Relaxed point defects in MgC5N2Be12 (R-3m)

Each is one defect in a periodic cell, named by the atoms that it adds and removes. Nearby atoms may have rearranged, and its site needn't be the most stable one. Unless it was free, the lattice is the bulk crystal's, which may come from another functional.

One interstitial H atom (Be384C160HMg32N64, charge -1), loosely relaxed in r2SCAN+rVV10:
641
Lattice="-12.0972 0 0 -6.0486 -10.4764 0 -6.0486 3.4921 35.0148" pbc="T T T"
Be -16.633 -9.603 0.625
Be -13.609 -9.603 0.626
Be -10.585 -9.603 0.626
Be -7.56 -9.603 0.625
Be -15.121 -6.984 0.625
Be -12.097 -6.984 0.625
Be -9.072 -6.984 0.625
Be -6.048 -6.984 0.625
Be -13.609 -4.365 0.625
Be -10.584 -4.365 0.625
Be -7.56 -4.365 0.626
Be -4.536 -4.365 0.626
Be -12.097 -1.746 0.625
Be -9.072 -1.746 0.626
Be -6.048 -1.746 0.626
Be -3.024 -1.746 0.625
C -15.121 -8.731 1.244
C -12.097 -8.731 1.244
C -9.073 -8.731 1.244
C -6.048 -8.731 1.244
C -13.609 -6.112 1.244
C -10.585 -6.112 1.244
C -7.56 -6.111 1.244
C -4.536 -6.112 1.244
C -12.097 -3.492 1.244
C -9.073 -3.492 1.244
C -6.048 -3.492 1.244
C -3.024 -3.492 1.244
C -10.585 -0.873 1.244
C -7.561 -0.873 1.244
C -4.536 -0.873 1.244
C -1.512 -0.873 1.244
Be -16.634 -7.858 1.872
Be -13.609 -7.858 1.872
Be -10.585 -7.858 1.872
Be -7.561 -7.858 1.871
Be -15.121 -5.239 1.872
Be -12.097 -5.239 1.871
Be -9.073 -5.239 1.872
Be -6.049 -5.239 1.872
Be -13.609 -2.62 1.871
Be -10.585 -2.62 1.871
Be -7.561 -2.62 1.872
Be -4.536 -2.62 1.871
Be -12.097 0 1.871
Be -9.073 0 1.872
Be -6.049 0 1.872
Be -3.024 0 1.871
Be -15.121 -8.73 3.125
Be -12.097 -8.73 3.125
Be -9.072 -8.73 3.125
Be -6.048 -8.73 3.125
Be -13.609 -6.111 3.125
Be -10.585 -6.111 3.125
Be -7.56 -6.111 3.125
Be -4.536 -6.111 3.125
Be -12.097 -3.492 3.125
Be -9.072 -3.492 3.125
Be -6.048 -3.492 3.125
Be -3.024 -3.492 3.125
Be -10.584 -0.873 3.125
Be -7.56 -0.873 3.125
Be -4.536 -0.873 3.125
Be -1.512 -0.873 3.124
C -16.633 -7.858 3.742
C -13.609 -7.858 3.742
C -10.585 -7.858 3.742
C -7.561 -7.858 3.742
C -15.121 -5.239 3.742
C -12.097 -5.239 3.742
C -9.073 -5.239 3.742
C -6.049 -5.239 3.742
C -13.609 -2.62 3.741
C -10.585 -2.619 3.742
C -7.561 -2.619 3.742
C -4.536 -2.619 3.742
C -12.097 0 3.741
C -9.073 0 3.742
C -6.048 0 3.742
C -3.024 0 3.741
Be -16.633 -9.604 4.371
Be -13.609 -9.604 4.371
Be -10.585 -9.604 4.371
Be -7.561 -9.604 4.37
Be -15.121 -6.985 4.371
Be -12.097 -6.985 4.371
Be -9.073 -6.985 4.371
Be -6.048 -6.985 4.371
Be -13.609 -4.366 4.371
Be -10.585 -4.366 4.371
Be -7.561 -4.366 4.371
Be -4.536 -4.366 4.371
Be -12.097 -1.747 4.37
Be -9.073 -1.746 4.371
Be -6.048 -1.746 4.371
Be -3.024 -1.747 4.37
Be -16.633 -7.858 5.625
Be -13.609 -7.858 5.625
Be -10.585 -7.858 5.625
Be -7.56 -7.858 5.624
Be -15.12 -5.239 5.625
Be -12.097 -5.239 5.625
Be -9.073 -5.239 5.625
Be -6.048 -5.239 5.625
Be -13.609 -2.619 5.622
Be -10.585 -2.619 5.624
Be -7.56 -2.619 5.625
Be -4.536 -2.619 5.624
Be -12.097 0 5.623
Be -9.072 0 5.625
Be -6.048 0 5.625
Be -3.023 0 5.623
C -16.634 -9.604 6.239
C -13.609 -9.604 6.24
C -10.585 -9.604 6.239
C -7.561 -9.605 6.237
C -15.121 -6.985 6.239
C -12.097 -6.985 6.239
C -9.072 -6.985 6.24
C -6.049 -6.985 6.24
C -13.609 -4.365 6.238
C -10.585 -4.365 6.24
C -7.561 -4.366 6.241
C -4.536 -4.365 6.24
C -12.098 -1.746 6.238
C -9.073 -1.747 6.24
C -6.048 -1.747 6.24
C -3.023 -1.746 6.238
Be -18.146 -8.732 6.87
Be -15.121 -8.731 6.873
Be -12.097 -8.731 6.873
Be -9.072 -8.732 6.87
Be -16.633 -6.112 6.872
Be -13.609 -6.112 6.872
Be -10.586 -6.112 6.872
Be -7.561 -6.113 6.871
Be -15.121 -3.492 6.87
Be -12.098 -3.492 6.87
Be -9.073 -3.493 6.871
Be -6.048 -3.493 6.871
Be -13.609 -0.874 6.869
Be -10.586 -0.874 6.87
Be -7.561 -0.873 6.872
Be -4.535 -0.874 6.87
Be -16.633 -9.604 8.123
Be -13.609 -9.603 8.127
Be -10.584 -9.604 8.123
Be -7.56 -9.605 8.122
Be -15.12 -6.985 8.127
Be -12.097 -6.985 8.127
Be -9.073 -6.986 8.124
Be -6.047 -6.986 8.124
Be -13.609 -4.365 8.123
Be -10.586 -4.365 8.124
Be -7.56 -4.365 8.124
Be -4.534 -4.365 8.124
Be -12.097 -1.746 8.122
Be -9.073 -1.745 8.124
Be -6.047 -1.745 8.124
Be -3.023 -1.746 8.122
C -18.148 -8.733 8.736
C -15.122 -8.732 8.738
C -12.096 -8.732 8.738
C -9.07 -8.734 8.736
C -16.634 -6.112 8.738
C -13.609 -6.111 8.737
C -10.584 -6.112 8.738
C -7.561 -6.112 8.74
C -15.121 -3.49 8.736
C -12.098 -3.49 8.736
C -9.073 -3.493 8.74
C -6.048 -3.493 8.74
C -13.609 -0.874 8.74
C -10.588 -0.875 8.736
C -7.561 -0.875 8.738
C -4.533 -0.875 8.736
Be -16.635 -7.862 9.373
Be -13.609 -7.858 9.376
Be -10.583 -7.862 9.373
Be -7.561 -7.861 9.37
Be -15.119 -5.236 9.373
Be -12.1 -5.236 9.373
Be -9.075 -5.24 9.37
Be -6.047 -5.24 9.37
Be -13.609 -2.619 9.371
Be -10.588 -2.618 9.37
Be -7.561 -2.618 9.37
Be -4.534 -2.618 9.37
Be -12.099 -0.002 9.371
Be -9.077 -0.001 9.373
Be -6.044 -0.001 9.373
Be -3.023 -0.002 9.371
Be -18.143 -8.733 10.624
Be -15.117 -8.729 10.632
Be -12.101 -8.729 10.632
Be -9.075 -8.733 10.624
Be -16.631 -6.113 10.624
Be -13.609 -6.116 10.631
Be -10.587 -6.113 10.623
Be -7.56 -6.111 10.622
Be -15.118 -3.494 10.624
Be -12.1 -3.494 10.624
Be -9.072 -3.493 10.622
Be -6.049 -3.493 10.622
Be -13.609 -0.873 10.63
Be -10.586 -0.87 10.624
Be -7.56 -0.871 10.624
Be -4.535 -0.871 10.624
C -16.645 -7.862 11.23
C -10.575 -7.862 11.23
C -7.561 -7.859 11.241
C -15.124 -5.228 11.23
C -12.095 -5.228 11.23
C -9.072 -5.238 11.244
C -6.05 -5.238 11.244
C -13.61 -2.619 11.247
C -10.586 -2.62 11.241
C -7.561 -2.622 11.244
C -4.536 -2.62 11.241
C -12.099 -0.002 11.247
C -9.082 -0.009 11.23
C -6.04 -0.009 11.23
C -3.024 -0.002 11.248
C -13.609 -7.858 11.25
Be -18.154 -6.985 11.864
Be -15.127 -6.983 11.876
Be -12.092 -6.982 11.875
Be -9.067 -6.985 11.864
Be -16.638 -4.36 11.864
Be -13.61 -4.376 11.878
Be -10.582 -4.36 11.864
Be -7.561 -4.366 11.87
Be -9.077 -1.754 11.864
Be -6.046 -1.754 11.864
Be -15.123 -1.748 11.872
Be -12.097 -1.748 11.872
Be -13.61 0.873 11.872
Be -10.577 0.877 11.879
Be -7.562 0.865 11.875
Be -4.545 0.877 11.879
Be -7.562 -7.851 13.139
Be -16.652 -7.817 13.124
Be -10.568 -7.819 13.124
Be -15.164 -5.242 13.125
Be -12.055 -5.242 13.124
Be -9.07 -5.237 13.137
Be -6.051 -5.237 13.137
Be -13.609 -2.625 13.136
Be -10.58 -2.623 13.14
Be -7.561 -2.622 13.137
Be -4.542 -2.623 13.14
Be -12.091 0.003 13.136
Be -9.048 -0.037 13.124
Be -6.074 -0.036 13.125
Be -3.03 0.004 13.137
Be -13.606 -7.859 13.278
N -18.173 -6.984 13.619
N -9.05 -6.984 13.619
N -15.268 -6.902 13.556
N -11.956 -6.903 13.556
N -13.61 -4.368 13.626
N -7.562 -4.366 13.622
N -16.649 -4.346 13.62
N -10.573 -4.347 13.62
N -9.086 -1.772 13.619
N -6.038 -1.771 13.619
N -15.121 -1.746 13.623
N -12.101 -1.746 13.622
N -7.563 0.702 13.554
N -13.611 0.87 13.622
N -10.586 0.873 13.625
N -4.54 0.873 13.626
H -13.61 -7.851 14.613
Mg -18.141 -8.731 14.999
Mg -15.095 -8.716 14.99
Mg -12.126 -8.716 14.994
Mg -9.079 -8.732 14.999
Mg -16.632 -6.114 15.005
Mg -13.61 -6.141 14.995
Mg -10.589 -6.113 15.006
Mg -7.561 -6.115 15
Mg -15.119 -3.497 15
Mg -12.1 -3.495 15
Mg -9.077 -3.49 15
Mg -6.046 -3.49 15.001
Mg -13.61 -0.873 15.001
Mg -10.582 -0.868 14.999
Mg -7.561 -0.869 15.004
Mg -4.541 -0.869 14.999
N -19.657 -7.858 16.395
N -16.626 -7.859 16.406
N -10.59 -7.859 16.406
N -18.144 -5.238 16.396
N -15.117 -5.242 16.406
N -12.1 -5.241 16.406
N -9.073 -5.238 16.396
N -16.633 -2.618 16.396
N -13.609 -2.618 16.395
N -10.584 -2.618 16.396
N -7.56 -2.617 16.396
N -15.121 0.001 16.396
N -12.096 0.001 16.395
N -9.069 0.008 16.406
N -6.05 0.007 16.407
N -13.608 -7.853 16.62
Be -18.141 -6.988 16.873
Be -15.087 -7.006 16.925
Be -12.133 -7.004 16.925
Be -9.079 -6.988 16.873
Be -16.628 -4.369 16.874
Be -13.61 -4.376 16.876
Be -10.591 -4.369 16.874
Be -7.561 -4.366 16.87
Be -15.123 -1.747 16.87
Be -12.097 -1.747 16.869
Be -9.073 -1.74 16.874
Be -6.049 -1.74 16.874
Be -13.61 0.872 16.869
Be -10.575 0.877 16.876
Be -7.562 0.916 16.924
Be -4.547 0.877 16.877
Be -19.657 -7.855 18.14
Be -18.145 -5.238 18.141
Be -9.072 -5.238 18.141
Be -16.635 -2.619 18.141
Be -13.608 -2.621 18.139
Be -10.582 -2.619 18.141
Be -7.56 -2.618 18.142
Be -15.122 0.001 18.139
Be -12.094 0.002 18.139
Be -16.634 -7.853 18.155
Be -13.608 -7.855 18.246
Be -10.583 -7.853 18.155
Be -15.125 -5.239 18.154
Be -12.092 -5.237 18.155
Be -9.069 -0.002 18.155
Be -6.05 -0.002 18.155
N -18.15 -6.985 18.632
N -9.07 -6.985 18.632
N -16.636 -4.363 18.633
N -13.61 -4.363 18.64
N -10.583 -4.362 18.633
N -7.561 -4.366 18.628
N -9.075 -1.75 18.633
N -15.121 -1.747 18.63
N -12.099 -1.747 18.63
N -6.048 -1.75 18.633
N -13.61 0.872 18.63
N -10.588 0.871 18.64
N -4.534 0.871 18.64
N -15.145 -6.971 18.693
N -12.074 -6.971 18.692
N -7.561 0.846 18.691
Mg -19.657 -6.112 20.006
Mg -16.634 -6.111 20.017
Mg -13.608 -6.099 20.031
Mg -10.583 -6.111 20.017
Mg -18.144 -3.492 20.006
Mg -15.121 -3.49 20.008
Mg -12.096 -3.489 20.008
Mg -9.073 -3.492 20.006
Mg -16.63 -0.875 20.008
Mg -13.609 -0.873 20.004
Mg -10.587 -0.875 20.008
Mg -7.56 -0.874 20.017
Mg -15.118 1.744 20.009
Mg -12.099 1.744 20.008
Mg -9.082 1.74 20.03
Mg -6.038 1.741 20.03
N -19.656 -7.857 21.398
N -16.636 -7.859 21.406
N -13.608 -7.856 21.411
N -10.579 -7.859 21.406
N -18.144 -5.237 21.397
N -15.12 -5.232 21.406
N -12.095 -5.232 21.406
N -9.071 -5.237 21.397
N -16.631 -2.617 21.398
N -13.607 -2.616 21.399
N -10.584 -2.617 21.398
N -7.559 -2.618 21.397
N -15.118 0 21.399
N -12.097 0 21.398
N -9.075 -0.001 21.406
N -6.042 -0.001 21.406
Be -21.169 -6.987 21.88
Be -18.146 -6.987 21.88
Be -15.122 -6.984 21.884
Be -12.096 -6.984 21.884
Be -16.631 -4.364 21.88
Be -13.609 -4.36 21.884
Be -10.586 -4.363 21.88
Be -7.56 -4.365 21.876
Be -18.143 -1.745 21.88
Be -15.12 -1.745 21.878
Be -12.098 -1.745 21.878
Be -9.075 -1.746 21.88
Be -16.629 0.871 21.884
Be -13.609 0.871 21.878
Be -10.589 0.87 21.884
Be -7.56 0.872 21.884
Be -19.657 -7.857 23.143
Be -16.634 -7.857 23.146
Be -13.608 -7.856 23.147
Be -10.582 -7.857 23.145
Be -18.145 -5.237 23.142
Be -15.121 -5.235 23.146
Be -12.096 -5.235 23.145
Be -9.072 -5.237 23.142
Be -16.632 -2.618 23.143
Be -13.608 -2.616 23.144
Be -10.585 -2.618 23.143
Be -7.56 -2.618 23.142
Be -15.119 0 23.144
Be -12.098 0 23.144
Be -9.073 0 23.146
Be -6.046 0 23.145
C -21.168 -6.983 23.769
C -18.146 -6.983 23.769
C -15.122 -6.983 23.772
C -12.096 -6.983 23.772
C -19.657 -4.364 23.767
C -16.634 -4.364 23.77
C -13.609 -4.363 23.772
C -10.584 -4.364 23.769
C -18.145 -1.746 23.769
C -15.12 -1.745 23.769
C -12.097 -1.745 23.769
C -9.072 -1.746 23.769
C -16.631 0.873 23.772
C -13.609 0.873 23.769
C -10.586 0.873 23.772
C -7.56 0.873 23.771
Be -19.658 -6.111 24.389
Be -16.634 -6.111 24.39
Be -13.609 -6.111 24.391
Be -10.584 -6.111 24.39
Be -18.146 -3.492 24.389
Be -15.122 -3.491 24.391
Be -12.097 -3.491 24.391
Be -9.073 -3.492 24.389
Be -16.633 -0.873 24.391
Be -13.609 -0.873 24.391
Be -10.586 -0.873 24.391
Be -7.561 -0.874 24.39
Be -15.121 1.746 24.391
Be -12.098 1.746 24.391
Be -9.073 1.746 24.391
Be -6.048 1.746 24.391
Be -21.169 -6.983 25.642
Be -18.146 -6.983 25.642
Be -15.121 -6.983 25.642
Be -12.096 -6.983 25.642
Be -19.657 -4.365 25.642
Be -16.634 -4.364 25.642
Be -13.609 -4.364 25.643
Be -10.584 -4.364 25.642
Be -18.145 -1.746 25.642
Be -15.121 -1.745 25.643
Be -12.097 -1.746 25.643
Be -9.072 -1.746 25.642
Be -16.633 0.873 25.643
Be -13.609 0.874 25.643
Be -10.585 0.873 25.643
Be -7.56 0.873 25.642
C -19.658 -6.11 26.27
C -16.634 -6.111 26.27
C -13.609 -6.111 26.27
C -10.584 -6.111 26.27
C -18.146 -3.492 26.27
C -15.121 -3.491 26.27
C -12.097 -3.491 26.27
C -9.072 -3.492 26.27
C -16.633 -0.873 26.27
C -13.609 -0.873 26.27
C -10.585 -0.873 26.27
C -7.561 -0.873 26.27
C -15.121 1.747 26.27
C -12.097 1.747 26.27
C -9.073 1.746 26.271
C -6.048 1.746 26.27
Be -21.17 -5.238 26.89
Be -18.146 -5.238 26.89
Be -15.122 -5.238 26.89
Be -12.097 -5.238 26.89
Be -19.658 -2.619 26.89
Be -16.634 -2.619 26.89
Be -13.61 -2.619 26.89
Be -10.585 -2.619 26.89
Be -18.146 0 26.89
Be -15.122 0 26.89
Be -12.097 0 26.89
Be -9.073 0 26.89
Be -16.634 2.619 26.89
Be -13.61 2.619 26.89
Be -10.586 2.619 26.89
Be -7.561 2.619 26.89
Be -19.658 -6.111 28.142
Be -16.633 -6.111 28.142
Be -13.609 -6.111 28.142
Be -10.584 -6.111 28.142
Be -18.146 -3.492 28.142
Be -15.121 -3.492 28.142
Be -12.097 -3.492 28.142
Be -9.072 -3.492 28.142
Be -16.633 -0.873 28.143
Be -13.609 -0.873 28.143
Be -10.585 -0.873 28.142
Be -7.56 -0.873 28.142
Be -15.121 1.747 28.142
Be -12.097 1.747 28.142
Be -9.073 1.746 28.142
Be -6.048 1.746 28.142
C -21.17 -5.238 28.767
C -18.146 -5.238 28.767
C -15.121 -5.238 28.767
C -12.097 -5.238 28.767
C -19.658 -2.619 28.767
C -16.634 -2.619 28.768
C -13.609 -2.619 28.767
C -10.585 -2.619 28.767
C -18.146 0 28.767
C -15.121 0 28.767
C -12.097 0 28.767
C -9.073 0 28.767
C -16.633 2.619 28.767
C -13.609 2.619 28.767
C -10.585 2.619 28.767
C -7.561 2.619 28.767
Be -21.17 -6.984 29.389
Be -18.146 -6.984 29.389
Be -15.122 -6.984 29.389
Be -12.097 -6.984 29.389
Be -19.658 -4.365 29.389
Be -16.634 -4.365 29.389
Be -13.609 -4.365 29.389
Be -10.585 -4.365 29.389
Be -18.146 -1.746 29.389
Be -15.122 -1.746 29.389
Be -12.097 -1.746 29.389
Be -9.073 -1.746 29.389
Be -16.634 0.873 29.389
Be -13.609 0.873 29.389
Be -10.585 0.873 29.389
Be -7.561 0.873 29.389
Be -21.17 -5.238 30.642
Be -18.145 -5.238 30.642
Be -15.121 -5.238 30.642
Be -12.097 -5.238 30.642
Be -19.657 -2.619 30.642
Be -16.633 -2.619 30.642
Be -13.609 -2.619 30.642
Be -10.585 -2.619 30.642
Be -18.145 0 30.642
Be -15.121 0 30.642
Be -12.097 0 30.642
Be -9.072 0 30.642
Be -16.633 2.619 30.642
Be -13.609 2.619 30.642
Be -10.584 2.619 30.642
Be -7.56 2.619 30.642
C -21.17 -6.984 31.264
C -18.145 -6.984 31.264
C -15.121 -6.984 31.264
C -12.097 -6.984 31.264
C -19.658 -4.365 31.264
C -16.633 -4.365 31.264
C -13.609 -4.365 31.264
C -10.585 -4.365 31.264
C -18.145 -1.746 31.264
C -15.121 -1.746 31.264
C -12.097 -1.746 31.264
C -9.073 -1.746 31.264
C -16.633 0.873 31.264
C -13.609 0.873 31.264
C -10.585 0.873 31.264
C -7.56 0.873 31.264
Be -22.682 -6.112 31.888
Be -19.658 -6.112 31.888
Be -16.634 -6.112 31.888
Be -13.609 -6.112 31.888
Be -21.17 -3.493 31.888
Be -18.146 -3.493 31.888
Be -15.121 -3.493 31.888
Be -12.097 -3.493 31.888
Be -19.658 -0.873 31.888
Be -16.634 -0.873 31.888
Be -13.609 -0.873 31.888
Be -10.585 -0.873 31.888
Be -18.146 1.746 31.888
Be -15.121 1.746 31.888
Be -12.097 1.746 31.888
Be -9.073 1.746 31.888
Be -21.169 -6.984 33.141
Be -18.145 -6.984 33.141
Be -15.121 -6.984 33.141
Be -12.097 -6.984 33.141
Be -19.657 -4.365 33.141
Be -16.633 -4.365 33.141
Be -13.609 -4.365 33.141
Be -10.584 -4.365 33.141
Be -18.145 -1.746 33.141
Be -15.121 -1.746 33.141
Be -12.097 -1.746 33.141
Be -9.072 -1.746 33.141
Be -16.633 0.873 33.141
Be -13.609 0.873 33.141
Be -10.584 0.873 33.141
Be -7.56 0.873 33.141
C -22.682 -6.111 33.762
C -19.658 -6.111 33.762
C -16.633 -6.111 33.762
C -13.609 -6.111 33.761
C -21.17 -3.492 33.762
C -18.145 -3.492 33.762
C -15.121 -3.492 33.762
C -12.097 -3.492 33.762
C -19.658 -0.873 33.762
C -16.633 -0.873 33.762
C -13.609 -0.873 33.762
C -10.585 -0.873 33.762
C -18.145 1.746 33.762
C -15.121 1.746 33.762
C -12.097 1.746 33.762
C -9.073 1.746 33.761
Be -21.17 -5.239 34.387
Be -18.146 -5.239 34.387
Be -15.121 -5.239 34.387
Be -12.097 -5.239 34.387
Be -19.658 -2.619 34.387
Be -16.634 -2.619 34.387
Be -13.609 -2.619 34.387
Be -10.585 -2.619 34.387
Be -18.146 -0.001 34.387
Be -15.121 0 34.387
Be -12.097 0 34.387
Be -9.073 -0.001 34.387
Be -16.634 2.619 34.387
Be -13.609 2.619 34.387
Be -10.585 2.619 34.387
Be -7.561 2.619 34.387
